Relaxed point defects in Ga3AlTe4 (P3m1)

Each is one defect in a periodic cell, named by the atoms that it adds and removes. Nearby atoms may have rearranged, and its site needn't be the most stable one. Unless it was free, the lattice is the bulk crystal's, which may come from another functional.

One Ga vacancy (Al7Ga20Te28, charge +1), relaxed in r2SCAN+rVV10:
55
Lattice="8.1388 7.0484 0 -2.0347 10.5726 0 0 0 17.0776" pbc="T T T"
Te 5.991 8.175 1.766
Te 3.969 4.644 1.934
Te 1.908 8.161 1.93
Te 3.991 11.811 1.958
Te 6.151 15.241 1.992
Te -0.095 4.542 2.241
Te -0.168 11.761 2.274
Ga 6.032 5.842 3.053
Ga 3.958 9.387 3.053
Ga 1.998 5.855 3.301
Ga 6.008 12.943 3.321
Ga 1.981 12.957 3.333
Ga -0.362 2.161 3.433
Ga -0.014 9.341 3.373
Ga 6.271 6.002 5.472
Ga 4.211 9.483 5.469
Ga 2.086 5.891 5.731
Ga 0.201 9.511 5.812
Ga 2.13 12.995 5.764
Ga 6.223 12.992 5.756
Te 6.765 8.667 5.905
Te 4.279 4.873 6.859
Te 2.316 8.268 6.894
Te 4.192 11.744 6.886
Te 0.071 11.886 6.861
Te 6.178 15.415 6.879
Te 0.096 4.787 6.968
Te -0.053 2.306 10.136
Te 1.992 12.897 10.144
Te 1.994 5.843 10.155
Te 6.074 5.857 10.166
Te -0.032 9.379 10.153
Te 4.042 9.37 10.177
Te 6.068 12.892 10.163
Ga -0.024 4.646 11.415
Ga 4.051 4.668 11.419
Ga 2.008 8.193 11.415
Ga 6.094 8.196 11.449
Ga -0.033 11.73 11.414
Ga 4.035 11.73 11.423
Ga 6.089 15.246 11.421
Al -0.026 4.644 13.897
Al 4.032 4.648 13.904
Al 2.001 8.169 13.902
Al 6.087 8.176 13.926
Al -0.031 11.704 13.895
Al 4.043 11.71 13.907
Al 6.084 15.215 13.905
Te -0.029 2.307 15.181
Te 1.99 5.826 15.168
Te 6.066 5.817 15.161
Te -0.036 9.36 15.16
Te 4.028 9.356 15.155
Te 1.992 12.873 15.168
Te 6.076 12.87 15.171

One Ga vacancy (Al7Ga20Te28, charge -1), loosely relaxed in r2SCAN+rVV10:
55
Lattice="8.1388 7.0484 0 -2.0347 10.5726 0 0 0 17.0776" pbc="T T T"
Te 0.033 4.691 1.825
Te 4.098 4.698 1.813
Te 2.052 8.221 1.816
Te 6.14 8.223 1.819
Te 0.024 11.744 1.768
Te 4.087 11.752 1.832
Te 6.141 15.282 1.822
Ga 0.033 2.338 3.087
Ga 2.054 5.876 3.094
Ga 6.118 5.876 3.093
Ga 0.02 9.424 3.088
Ga 4.082 9.392 3.088
Ga 2.021 12.922 3.08
Ga 6.122 12.929 3.089
Ga 0.028 2.334 5.52
Ga 2.052 5.877 5.528
Ga 6.115 5.877 5.528
Ga 0.021 9.427 5.521
Ga 4.081 9.396 5.522
Ga 2.029 12.92 5.511
Ga 6.116 12.925 5.521
Te 0.026 4.685 6.781
Te 4.095 4.686 6.794
Te 2.055 8.229 6.793
Te 6.135 8.227 6.794
Te 0.032 11.754 6.828
Te 4.082 11.751 6.78
Te 6.143 15.279 6.783
Te 6.07 12.921 10.205
Te 1.991 5.881 10.253
Te 6.062 5.853 10.266
Te 4.067 9.426 10.256
Te 0.131 2.256 10.69
Te -0.034 9.581 10.696
Te 1.841 12.802 10.727
Ga -0.047 4.774 11.588
Ga 4.035 4.765 11.604
Ga 2.096 8.193 11.588
Ga 6.027 8.185 11.594
Ga 4.139 11.737 11.612
Ga 6.037 15.2 11.593
Al -0.017 11.713 12.61
Al -0.043 4.743 14.068
Al 4.05 4.729 14.076
Al 2.061 8.206 14.064
Al 6.047 8.207 14.067
Al 4.108 11.756 14.085
Al 6.072 15.216 14.073
Te 0.154 2.246 14.875
Te -0.024 9.63 14.854
Te 1.833 12.801 14.883
Te 1.996 5.883 15.366
Te 6.08 5.86 15.36
Te 4.059 9.414 15.376
Te 6.087 12.92 15.43

One Ga vacancy (Al7Ga20Te28, charge -3), relaxed in r2SCAN+rVV10:
55
Lattice="8.1388 7.0484 0 -2.0347 10.5726 0 0 0 17.0776" pbc="T T T"
Te 0.041 4.629 1.848
Te 4.094 4.67 1.771
Te 2.049 8.214 1.751
Te 4.134 11.737 1.798
Te 0.004 11.763 1.812
Te 6.12 15.292 1.787
Te 6.195 8.261 1.859
Ga 2.016 5.861 3.013
Ga 6.085 5.923 3.015
Ga 4.107 9.345 3.012
Ga 0.029 9.444 3.016
Ga 2.029 12.874 3.018
Ga 6.191 12.92 3.02
Ga 0.016 2.339 4.271
Ga 6.085 5.916 5.448
Ga 2.016 5.86 5.456
Ga 4.101 9.347 5.453
Ga 0.034 9.443 5.461
Ga 2.036 12.871 5.457
Ga 6.19 12.915 5.455
Te 0.043 4.625 6.622
Te 6.19 8.259 6.596
Te 4.091 4.668 6.694
Te 2.052 8.209 6.72
Te 4.137 11.731 6.679
Te 0.003 11.768 6.656
Te 6.122 15.29 6.678
Te -0.033 2.353 10.267
Te 1.997 5.874 10.264
Te 6.068 5.883 10.258
Te -0.03 9.411 10.27
Te 4.047 9.405 10.27
Te 1.998 12.928 10.265
Te 6.07 12.925 10.269
Ga -0.02 4.698 11.561
Ga 4.053 4.703 11.561
Ga 2.022 8.227 11.556
Ga 6.09 8.223 11.564
Ga -0.018 11.756 11.566
Ga 4.045 11.753 11.565
Ga 6.081 15.279 11.556
Al -0.023 4.698 14.047
Al 4.051 4.701 14.047
Al 2.016 8.222 14.042
Al 6.081 15.272 14.043
Al 6.087 8.223 14.05
Al -0.02 11.752 14.051
Al 4.045 11.751 14.05
Te -0.031 2.354 15.328
Te 1.999 5.875 15.324
Te 6.074 5.878 15.332
Te -0.029 9.401 15.319
Te 4.041 9.398 15.323
Te 2.003 12.926 15.333
Te 6.075 12.925 15.326

One Ga vacancy (Al7Ga20Te28, charge -2, atomic moments summing to 0.6 μB), relaxed in r2SCAN+rVV10:
55
Lattice="8.1388 7.0484 0 -2.0347 10.5726 0 0 0 17.0776" pbc="T T T"
Te 4.1 4.683 1.742
Te 2.06 8.217 1.702
Te 4.121 11.727 1.756
Te 6.136 15.282 1.752
Te 0.046 4.561 2.017
Te 6.246 8.294 2.021
Te -0.054 11.801 1.987
Ga 2.057 5.899 3.014
Ga 6.102 5.871 3.019
Ga 0.045 9.392 3.018
Ga 4.063 9.37 3.019
Ga 2.077 12.904 3.021
Ga 6.14 12.936 3.019
Ga -0.003 2.359 4.272
Ga 6.103 5.87 5.45
Ga 2.059 5.898 5.455
Ga 0.044 9.385 5.457
Ga 4.058 9.377 5.451
Ga 2.083 12.901 5.452
Ga 6.129 12.935 5.451
Te 0.04 4.56 6.448
Te 6.243 8.299 6.443
Te -0.058 11.803 6.476
Te 4.101 4.681 6.724
Te 4.12 11.727 6.729
Te 6.133 15.278 6.72
Te 2.062 8.214 6.768
Te -0.035 2.352 10.252
Te 1.995 5.874 10.271
Te 6.067 5.883 10.269
Te -0.03 9.412 10.276
Te 4.044 9.4 10.275
Te 1.997 12.925 10.27
Te 6.073 12.925 10.275
Ga -0.02 4.688 11.561
Ga 4.048 4.7 11.563
Ga 2.018 8.225 11.56
Ga 6.095 8.228 11.565
Ga 4.047 11.75 11.564
Ga -0.027 11.76 11.565
Ga 6.083 15.279 11.559
Al -0.027 4.684 14.043
Al 4.049 4.697 14.047
Al 2.013 8.222 14.043
Al 6.094 8.226 14.047
Al 4.046 11.747 14.047
Al -0.032 11.755 14.048
Al 6.08 15.273 14.042
Te -0.033 2.351 15.345
Te 1.994 5.869 15.311
Te 6.074 5.88 15.323
Te -0.032 9.403 15.314
Te 4.043 9.395 15.316
Te 1.998 12.919 15.323
Te 6.076 12.923 15.316

One Al vacancy (Al6Ga21Te28, charge +1), relaxed in r2SCAN+rVV10:
55
Lattice="8.1388 7.0484 0 -2.0347 10.5726 0 0 0 17.0776" pbc="T T T"
Te 6.127 8.233 1.848
Te 0.01 4.712 1.85
Te 4.089 4.702 1.896
Te 2.055 8.231 1.86
Te 0.026 11.766 1.878
Te 4.07 11.762 1.883
Te 6.12 15.284 1.857
Ga -0.003 2.373 3.117
Ga 2.023 5.89 3.123
Ga 6.115 5.902 3.126
Ga 0.003 9.412 3.118
Ga 4.078 9.402 3.119
Ga 6.107 12.942 3.12
Ga 2.031 12.936 3.161
Ga 0.024 2.37 5.561
Ga 2.043 5.9 5.557
Ga 6.139 5.904 5.562
Ga 0.021 9.423 5.56
Ga 4.098 9.405 5.553
Ga 2.054 12.929 5.589
Ga 6.137 12.936 5.556
Te 0.037 4.713 6.835
Te 4.102 4.732 6.799
Te 2.071 8.246 6.822
Te 6.142 8.248 6.833
Te 0.022 11.763 6.838
Te 4.121 11.75 6.813
Te 6.141 15.284 6.82
Te 2.159 13.03 10.018
Te 2.009 5.954 10.231
Te 6.215 5.976 10.178
Te 6.221 13.022 10.239
Te 4.15 9.388 10.27
Te 0.159 2.386 10.541
Te 0.106 9.576 10.506
Ga 4.157 4.795 11.323
Ga 4.147 11.829 11.327
Ga 0.043 4.815 11.638
Ga 2.128 8.231 11.616
Ga 6.164 8.219 11.615
Ga 0.363 11.973 11.64
Ga 6.13 15.354 11.589
Al 3.935 4.586 13.782
Al 3.915 11.647 13.806
Al -0.15 4.569 14.13
Al 1.897 8.136 14.119
Al 6.059 8.136 14.106
Te 1.375 12.527 14.148
Al 6.08 15.249 14.084
Te -0.028 2.219 15.203
Te 1.996 5.719 15.218
Te 5.913 5.686 15.207
Te 3.968 9.386 15.19
Te 5.85 12.848 15.174
Te -0.092 9.301 15.295

One Al vacancy (Al6Ga21Te28, charge -1), relaxed in r2SCAN+rVV10:
55
Lattice="8.1388 7.0484 0 -2.0347 10.5726 0 0 0 17.0776" pbc="T T T"
Te 0.044 11.751 1.741
Te 0.018 4.702 1.77
Te 4.094 4.689 1.796
Te 2.062 8.213 1.77
Te 6.128 8.215 1.768
Te 4.08 11.75 1.806
Te 6.126 15.268 1.772
Ga 0.025 2.343 3.016
Ga 0.016 9.409 3.022
Ga 4.082 9.385 3.05
Ga 2.038 5.872 3.05
Ga 6.123 5.876 3.053
Ga 2.031 12.92 3.073
Ga 6.118 12.928 3.053
Ga 0.027 2.344 5.449
Ga 2.05 5.888 5.481
Ga 6.133 5.884 5.482
Ga 0.024 9.419 5.455
Ga 4.09 9.394 5.479
Ga 2.046 12.922 5.5
Ga 6.135 12.926 5.483
Te 0.042 4.681 6.742
Te 4.103 4.712 6.745
Te 6.15 8.235 6.745
Te 4.111 11.744 6.746
Te 6.155 15.282 6.739
Te 2.056 8.238 6.752
Te 0.021 11.748 6.763
Te 6.211 5.99 10.246
Te 2.164 13.016 10.173
Te 6.216 13.007 10.224
Te 1.995 5.95 10.265
Te 4.148 9.377 10.271
Te 0.098 9.589 10.644
Te 0.165 2.385 10.652
Ga 4.143 4.833 11.428
Ga 4.206 11.78 11.444
Ga 0.019 4.847 11.718
Ga 2.167 8.211 11.693
Ga 6.131 8.228 11.71
Ga 6.102 15.293 11.658
Ga 0.361 11.984 11.809
Al 3.946 4.635 13.881
Al 3.949 11.675 13.896
Al 6.054 15.236 14.138
Al -0.173 4.615 14.196
Al 1.899 8.151 14.167
Al 6.007 8.198 14.187
Te 1.462 12.594 14.306
Te -0.087 2.265 15.278
Te 1.979 5.747 15.318
Te 5.925 5.74 15.294
Te -0.111 9.33 15.305
Te 3.925 9.418 15.32
Te 5.843 12.876 15.324

One Al vacancy (Al6Ga21Te28, charge -3), loosely relaxed in r2SCAN+rVV10:
55
Lattice="8.1388 7.0484 0 -2.0347 10.5726 0 0 0 17.0776" pbc="T T T"
Te 0.028 4.692 1.768
Te 4.103 4.69 1.752
Te 2.07 8.215 1.765
Te 6.14 8.218 1.764
Te 0.031 11.738 1.762
Te 4.095 11.743 1.778
Te 6.143 15.267 1.764
Ga 0.021 2.344 3.046
Ga 6.121 5.867 3.049
Ga 0.023 9.394 3.047
Ga 2.044 12.924 3.047
Ga 2.057 5.865 3.05
Ga 4.092 9.39 3.051
Ga 6.121 12.922 3.053
Ga 0.017 2.344 5.485
Ga 2.055 5.866 5.491
Ga 6.119 5.869 5.489
Ga 0.024 9.397 5.486
Ga 4.09 9.395 5.488
Ga 2.05 12.924 5.487
Ga 6.122 12.921 5.491
Te 0.029 4.686 6.77
Te 4.102 4.688 6.781
Te 2.069 8.22 6.769
Te 6.139 8.22 6.769
Te 0.031 11.745 6.764
Te 4.096 11.743 6.765
Te 6.144 15.271 6.769
Te -0.023 2.354 10.266
Te 2.017 5.861 10.3
Te 6.086 5.912 10.286
Te -0.035 9.441 10.295
Te 4.003 9.411 10.297
Te 1.985 12.917 10.288
Te 6.087 12.937 10.264
Ga -0.029 4.661 11.548
Ga 4.091 4.661 11.544
Ga 6.109 8.284 11.546
Ga 4.031 11.797 11.541
Ga 6.127 15.291 11.546
Ga 1.953 8.232 11.556
Ga -0.009 11.783 12.248
Al -0.035 4.611 14.042
Al 4.086 4.614 14.028
Al 1.909 8.242 14.04
Al 6.13 8.29 14.037
Al 3.995 11.805 14.035
Al 6.154 15.303 14.04
Te 2.019 5.849 15.216
Te 6.081 5.898 15.231
Te 3.999 9.402 15.219
Te -0.041 9.459 15.235
Te 1.943 12.882 15.188
Te 6.079 12.928 15.248
Te -0.014 2.329 15.261

One Al vacancy (Al6Ga21Te28, charge -2, atomic moments summing to 0.6 μB), loosely relaxed in r2SCAN+rVV10:
55
Lattice="8.1388 7.0484 0 -2.0347 10.5726 0 0 0 17.0776" pbc="T T T"
Te 0.037 11.738 1.735
Te 0.034 4.689 1.774
Te 4.106 4.692 1.769
Te 2.063 8.216 1.77
Te 6.145 8.219 1.77
Te 4.095 11.746 1.787
Te 6.146 15.27 1.77
Ga 0.036 2.337 3.041
Ga 2.056 5.868 3.05
Ga 6.128 5.871 3.049
Ga 0.024 9.409 3.044
Ga 4.09 9.389 3.049
Ga 2.037 12.917 3.047
Ga 6.128 12.923 3.051
Ga 0.029 2.337 5.476
Ga 2.057 5.868 5.486
Ga 6.127 5.872 5.486
Ga 0.027 9.408 5.479
Ga 4.09 9.395 5.484
Ga 2.048 12.918 5.482
Ga 6.127 12.919 5.486
Te 0.035 4.681 6.755
Te 4.105 4.69 6.764
Te 2.065 8.219 6.758
Te 6.142 8.224 6.759
Te 0.036 11.745 6.775
Te 4.1 11.745 6.756
Te 6.15 15.271 6.755
Te 6.085 5.906 10.249
Te 4.03 9.415 10.247
Te 6.085 12.933 10.201
Te 1.999 5.873 10.252
Te 1.959 12.889 10.439
Te 0.035 2.328 10.473
Te -0.032 9.485 10.477
Ga 4.074 4.734 11.541
Ga 4.102 11.763 11.548
Ga -0.043 4.746 11.573
Ga 2.037 8.202 11.569
Ga 6.051 8.242 11.573
Ga 6.065 15.239 11.56
Ga 0.027 11.762 12.284
Al 4.066 4.674 14.019
Al 1.959 8.215 14.048
Al 4.044 11.779 14.03
Al 6.099 15.259 14.048
Al -0.064 4.674 14.06
Al 6.07 8.268 14.055
Te 1.85 12.826 14.941
Te -0.052 9.543 15.02
Te 0.045 2.295 15.077
Te 2.004 5.851 15.27
Te 6.064 5.886 15.273
Te 3.996 9.415 15.281
Te 6.056 12.928 15.329

One Te vacancy (Al7Ga21Te27, charge +2), relaxed in r2SCAN+rVV10:
55
Lattice="8.1388 7.0484 0 -2.0347 10.5726 0 0 0 17.0776" pbc="T T T"
Te 0.027 4.695 1.775
Te 4.098 4.699 1.79
Te 2.06 8.22 1.782
Te 6.135 8.222 1.771
Te 0.024 11.744 1.771
Te 4.093 11.744 1.792
Te 6.133 15.27 1.786
Ga 0.016 2.35 3.035
Ga 2.047 5.874 3.044
Ga 6.12 5.878 3.046
Ga 0.015 9.401 3.043
Ga 4.086 9.392 3.042
Ga 2.042 12.921 3.046
Ga 6.121 12.923 3.043
Ga 0.015 2.348 5.463
Ga 2.042 5.869 5.475
Ga 6.118 5.885 5.477
Ga 0.016 9.409 5.472
Ga 4.09 9.393 5.473
Ga 2.044 12.915 5.476
Ga 6.123 12.917 5.473
Te 0.025 4.685 6.738
Te 4.094 4.694 6.728
Te 2.06 8.22 6.724
Te 6.14 8.228 6.741
Te 4.099 11.743 6.732
Te 0.018 11.751 6.741
Te 6.133 15.271 6.725
Te 2 5.84 10.179
Te 6.065 5.865 10.207
Te -0.064 9.42 10.176
Te 4.044 9.393 10.203
Te 2.027 12.945 10.211
Te 6.085 12.905 10.199
Ga 1.985 8.215 11.523
Ga 4.019 4.692 11.576
Ga 4.091 11.73 11.573
Ga 6.079 15.304 11.562
Ga -0.018 5.203 11.688
Ga 5.654 7.961 11.693
Ga 0.435 11.499 11.688
Al 2.007 8.215 14.04
Al 4.053 4.691 14.07
Al -0.013 4.766 14.139
Al 6.031 8.191 14.143
Al 0.042 11.707 14.139
Al 4.055 11.748 14.066
Al 6.075 15.268 14.058
Te -0.024 2.349 15.208
Te -0.032 9.359 15.341
Te 4.006 9.41 15.337
Te 2.039 5.892 15.35
Te 6.077 5.85 15.355
Te 2.033 12.929 15.358
Te 6.054 12.935 15.351

One Te vacancy (Al7Ga21Te27, charge -2), loosely relaxed in r2SCAN+rVV10:
55
Lattice="8.1388 7.0484 0 -2.0347 10.5726 0 0 0 17.0776" pbc="T T T"
Te 4.036 4.499 1.847
Te -0.001 4.747 1.788
Te 2.218 8.232 1.766
Te 6.404 8.209 1.825
Te 3.992 11.864 1.886
Te 6.356 15.475 1.864
Ga 4.299 9.457 2.928
Ga 0.562 2.375 3
Ga 6.126 5.818 2.981
Ga 2.079 5.872 2.984
Ga 0.423 9.828 3.011
Ga 1.05 12.346 2.975
Ga 6.127 13.05 2.997
Ga 1.805 12.8 5.308
Ga 0.019 2.323 5.439
Ga 2.001 5.876 5.422
Ga 6.094 5.855 5.42
Ga 0.034 9.438 5.446
Ga 4.116 9.374 5.365
Ga 6.11 12.951 5.424
Te 4.048 4.607 6.599
Te 4.016 11.764 6.56
Te -0.009 4.716 6.742
Te 2.109 8.217 6.698
Te 6.09 8.197 6.723
Te 6.114 15.278 6.713
Te -0.057 11.703 6.929
Te -0.045 2.36 10.315
Te 2.005 5.879 10.324
Te 6.067 5.884 10.309
Te -0.032 9.391 10.321
Te 4.042 9.414 10.315
Te 2.012 12.933 10.305
Te 6.066 12.929 10.319
Ga -0.022 4.706 11.606
Ga 4.057 4.701 11.608
Ga 2.027 8.23 11.607
Ga 6.081 8.225 11.61
Ga -0.017 11.756 11.576
Ga 4.047 11.754 11.614
Ga 6.075 15.279 11.607
Al -0.021 4.72 14.087
Al 4.054 4.703 14.092
Al 2.032 8.234 14.088
Al 6.089 8.215 14.095
Al -0.011 11.756 14.052
Al 4.052 11.754 14.098
Al 6.078 15.279 14.09
Te -0.011 2.357 15.338
Te -0.022 9.419 15.341
Te 2.012 5.885 15.358
Te 6.074 5.871 15.382
Te 4.056 9.408 15.369
Te 1.995 12.92 15.359
Te 6.072 12.936 15.371

One Te vacancy (Al7Ga21Te27, charge -1, atomic moments summing to 0.6 μB), relaxed in r2SCAN+rVV10:
55
Lattice="8.1388 7.0484 0 -2.0347 10.5726 0 0 0 17.0776" pbc="T T T"
Te 3.974 4.508 1.844
Te -0.007 4.689 1.783
Te 6.339 8.191 1.831
Te 2.134 8.291 1.781
Te 6.318 15.462 1.84
Te 3.938 11.864 1.886
Ga 0.526 2.267 2.991
Ga 6.095 5.791 2.988
Ga 2.02 5.898 2.991
Ga 4.24 9.448 2.956
Ga 1.271 12.451 3.005
Ga 6.119 13.027 3.001
Ga 0.282 9.816 3.05
Ga 6.108 5.835 5.42
Ga 2.025 5.894 5.424
Ga 4.123 9.39 5.389
Ga 1.874 12.827 5.391
Ga 6.124 12.946 5.426
Ga 0.111 2.3 5.461
Ga 0.053 9.488 5.5
Te 4.062 4.642 6.636
Te 4.057 11.764 6.611
Te 0.015 4.698 6.699
Te 2.107 8.23 6.702
Te 6.142 8.202 6.667
Te 6.149 15.281 6.703
Te -0.004 11.722 6.968
Te -0.046 2.363 10.315
Te 2.002 5.88 10.313
Te 6.069 5.884 10.302
Te -0.03 9.389 10.319
Te 4.042 9.408 10.302
Te 2.017 12.935 10.305
Te 6.071 12.929 10.304
Ga -0.022 4.71 11.597
Ga 4.055 4.706 11.595
Ga 2.029 8.227 11.595
Ga 6.079 8.225 11.599
Ga -0.017 11.757 11.568
Ga 4.055 11.75 11.595
Ga 6.075 15.274 11.595
Al -0.017 11.753 14.043
Al -0.024 4.712 14.08
Al 4.048 4.7 14.079
Al 2.026 8.232 14.077
Al 6.087 8.218 14.084
Al 4.051 11.752 14.08
Al 6.078 15.273 14.079
Te -0.014 2.351 15.333
Te 2.007 5.883 15.347
Te -0.027 9.416 15.329
Te 1.993 12.917 15.342
Te 6.072 5.869 15.361
Te 4.051 9.407 15.353
Te 6.069 12.93 15.36

One interstitial Ga atom (Al7Ga22Te28, charge +3), relaxed in r2SCAN+rVV10:
57
Lattice="8.1388 7.0484 0 -2.0347 10.5726 0 0 0 17.0776" pbc="T T T"
Te 0.019 4.732 1.716
Te 4.059 4.676 1.727
Te 2.078 8.213 1.69
Te 6.115 8.24 1.715
Te 0.032 11.752 1.698
Te 6.128 15.262 1.7
Te 4.088 11.755 1.8
Ga 0.018 2.37 2.909
Ga 6.1 5.871 2.895
Ga 0.029 9.392 2.906
Ga 2.039 5.893 2.989
Ga 4.072 9.379 2.989
Ga 2.012 12.919 2.999
Ga 6.128 12.953 2.988
Ga 0.004 2.407 5.332
Ga 6.052 5.862 5.319
Ga 0.049 9.38 5.33
Ga 2.028 5.885 5.424
Ga 3.981 9.433 5.439
Ga 6.126 12.858 5.442
Ga 2.087 12.974 5.453
Te 6.133 8.212 6.55
Te -0.024 11.725 6.581
Te 6.107 15.322 6.556
Te 0.036 4.676 6.711
Te 4.089 4.737 6.702
Te 2.01 8.221 6.723
Te 4.093 11.76 6.723
Ga -2.031 10.569 8.554
Te 2.023 5.865 10.28
Te 4.107 9.4 10.285
Te 2.02 12.878 10.319
Te 6.069 12.943 10.311
Te -0.006 2.3 10.479
Te 6.13 5.897 10.454
Te -0.035 9.404 10.491
Ga 4.008 4.637 11.585
Ga -0.012 4.784 11.59
Ga 2.148 8.185 11.59
Ga 4.082 11.727 11.622
Ga 6.046 8.245 11.722
Ga 0.061 11.765 11.725
Ga 6.092 15.199 11.722
Al -0.026 4.673 14.095
Al 4.087 4.699 14.091
Al 2.033 8.239 14.093
Al 4.063 11.729 14.111
Al 6.068 8.23 14.197
Al 0.011 11.752 14.199
Al 6.09 15.246 14.195
Te 2.014 5.866 15.29
Te -0.019 2.359 15.388
Te 6.074 5.864 15.396
Te -0.001 9.382 15.379
Te 4.019 9.406 15.408
Te 2.05 12.947 15.38
Te 6.09 12.882 15.387

One interstitial Ga atom (Al7Ga22Te28, charge -1), loosely relaxed in r2SCAN+rVV10:
57
Lattice="8.1388 7.0484 0 -2.0347 10.5726 0 0 0 17.0776" pbc="T T T"
Te 0.018 4.661 1.768
Te 4.088 4.661 1.772
Te 2.063 8.174 1.763
Te 6.12 8.172 1.772
Te 0.019 11.704 1.768
Te 4.093 11.697 1.772
Te 6.119 15.224 1.76
Ga 0.002 2.31 3.033
Ga 2.04 5.832 3.044
Ga 6.114 5.829 3.046
Ga 0.009 9.347 3.024
Ga 4.076 9.353 3.048
Ga 2.047 12.88 3.035
Ga 6.111 12.882 3.045
Ga 0.008 2.296 5.462
Ga 2.043 5.827 5.474
Ga 6.111 5.832 5.476
Ga 0.012 9.36 5.454
Ga 4.074 9.358 5.479
Ga 2.044 12.875 5.464
Ga 6.114 12.883 5.477
Te 0.021 4.639 6.729
Te 4.089 4.645 6.737
Te 2.046 8.177 6.734
Te 6.122 8.18 6.739
Te 0.024 11.7 6.73
Te 4.09 11.708 6.742
Te 6.134 15.239 6.736
Te 6.18 12.972 10.099
Te 1.955 5.86 10.216
Te 5.979 5.887 10.238
Te 3.858 9.482 10.187
Te 1.97 12.968 10.242
Te -0.08 2.335 10.252
Te -0.09 9.539 10.354
Ga 5.909 8.322 11.407
Ga 4.128 11.906 11.394
Ga -0.054 4.677 11.514
Ga 3.984 4.7 11.535
Ga 1.946 8.191 11.529
Ga 5.997 15.266 11.526
Ga 1.399 11.13 12.219
Ga 0.442 0.494 12.254
Al 6.188 8.213 13.875
Al 3.845 11.736 13.87
Al 3.954 4.746 14.017
Al -0.12 4.778 14
Al 1.946 8.38 13.988
Al 6.015 15.37 13.998
Al -0.073 11.808 14.203
Te 5.986 5.945 15.241
Te 1.916 5.962 15.233
Te 4.056 9.427 15.16
Te 5.937 12.959 15.188
Te -0.14 2.469 15.343
Te -0.101 9.394 15.386
Te 2.008 13.017 15.37

One interstitial Ga atom (Al7Ga22Te28, charge -3), loosely relaxed in r2SCAN+rVV10:
57
Lattice="8.1388 7.0484 0 -2.0347 10.5726 0 0 0 17.0776" pbc="T T T"
Te 4.034 4.648 1.775
Te -0.034 4.659 1.76
Te 2.008 8.162 1.771
Te 6.069 8.163 1.769
Te -0.018 11.692 1.764
Te 4.04 11.692 1.774
Te 6.069 15.214 1.758
Ga -0.041 2.302 3.034
Ga -0.047 9.34 3.04
Ga 1.996 12.872 3.047
Ga 1.985 5.82 3.056
Ga 6.065 5.818 3.055
Ga 4.026 9.346 3.053
Ga 6.063 12.873 3.064
Ga -0.043 2.298 5.476
Ga 2.004 5.828 5.496
Ga 6.08 5.831 5.496
Ga -0.04 9.342 5.481
Ga 4.04 9.351 5.491
Ga 1.998 12.877 5.483
Ga 6.068 12.884 5.511
Te -0.021 11.698 6.746
Te -0.014 4.638 6.763
Te 4.052 4.647 6.761
Te 2.013 8.181 6.763
Te 6.077 8.177 6.774
Te 4.034 11.698 6.767
Te 6.087 15.236 6.79
Te 6.266 12.942 10.024
Te 2.143 5.932 10.133
Te -0.041 2.364 10.234
Te 4.044 9.443 10.198
Te 1.945 12.989 10.19
Te 6.117 5.945 10.348
Te -0.049 9.485 10.355
Ga 4.135 11.899 11.313
Ga 0.138 4.722 11.416
Ga 4.118 4.712 11.507
Ga 2.061 8.238 11.498
Ga 6.046 15.167 11.469
Ga 6.046 9.884 12.064
Ga 0.16 0.482 12.171
Ga 1.419 11.133 12.161
Al 3.947 11.627 13.79
Al -0.223 4.589 13.874
Al 6.277 8.116 13.866
Al 6.048 15.294 13.948
Al 3.963 4.642 13.996
Al 1.989 8.239 13.973
Al -0.123 11.72 14.084
Te 1.888 5.83 15.175
Te 6.01 5.835 15.239
Te 4.046 9.35 15.172
Te 5.967 12.891 15.163
Te -0.063 9.318 15.325
Te 2.028 12.895 15.295
Te -0.059 2.405 15.422

One interstitial Ga atom (Al7Ga22Te28, charge -2, atomic moments summing to 0.5 μB), loosely relaxed in r2SCAN+rVV10:
57
Lattice="8.1388 7.0484 0 -2.0347 10.5726 0 0 0 17.0776" pbc="T T T"
Te -0.013 4.646 1.777
Te 4.054 4.638 1.771
Te 2.023 8.155 1.77
Te 6.084 8.152 1.778
Te -0.011 11.679 1.776
Te 4.061 11.681 1.773
Te 6.081 15.206 1.763
Ga -0.031 2.291 3.042
Ga -0.031 9.325 3.042
Ga 2.014 12.863 3.045
Ga 2.011 5.814 3.055
Ga 6.076 5.807 3.058
Ga 4.039 9.337 3.055
Ga 6.077 12.866 3.056
Ga -0.03 2.285 5.475
Ga 2.021 5.814 5.489
Ga 6.087 5.816 5.495
Ga -0.03 9.333 5.476
Ga 4.047 9.346 5.49
Ga 2.015 12.873 5.478
Ga 6.082 12.878 5.493
Te -0.005 4.631 6.746
Te -0.008 11.687 6.735
Te 4.064 4.637 6.766
Te 2.019 8.166 6.752
Te 6.091 8.164 6.763
Te 4.059 11.697 6.758
Te 6.098 15.221 6.78
Te 3.935 9.478 10.125
Te 6.229 12.952 10.081
Te -0.009 2.382 10.174
Te 2.086 5.916 10.195
Te 1.941 12.999 10.214
Te -0.092 9.492 10.349
Te 6.089 5.981 10.356
Ga 4.105 11.903 11.335
Ga 0.076 4.703 11.456
Ga 4.106 4.733 11.517
Ga 2.02 8.245 11.503
Ga 6.007 15.209 11.499
Ga 6.007 9.724 11.876
Ga 1.343 11.133 12.133
Ga 0.148 0.564 12.153
Al 3.912 11.644 13.813
Al -0.126 4.635 13.938
Al 6.296 8.184 13.897
Al 3.992 4.66 13.997
Al 1.977 8.269 13.969
Al 6.042 15.251 13.981
Al -0.123 11.715 14.096
Te 1.932 5.864 15.195
Te 6.029 5.874 15.224
Te 4.058 9.349 15.155
Te 5.97 12.856 15.163
Te -0.077 9.319 15.331
Te 2.021 12.909 15.3
Te -0.049 2.426 15.436
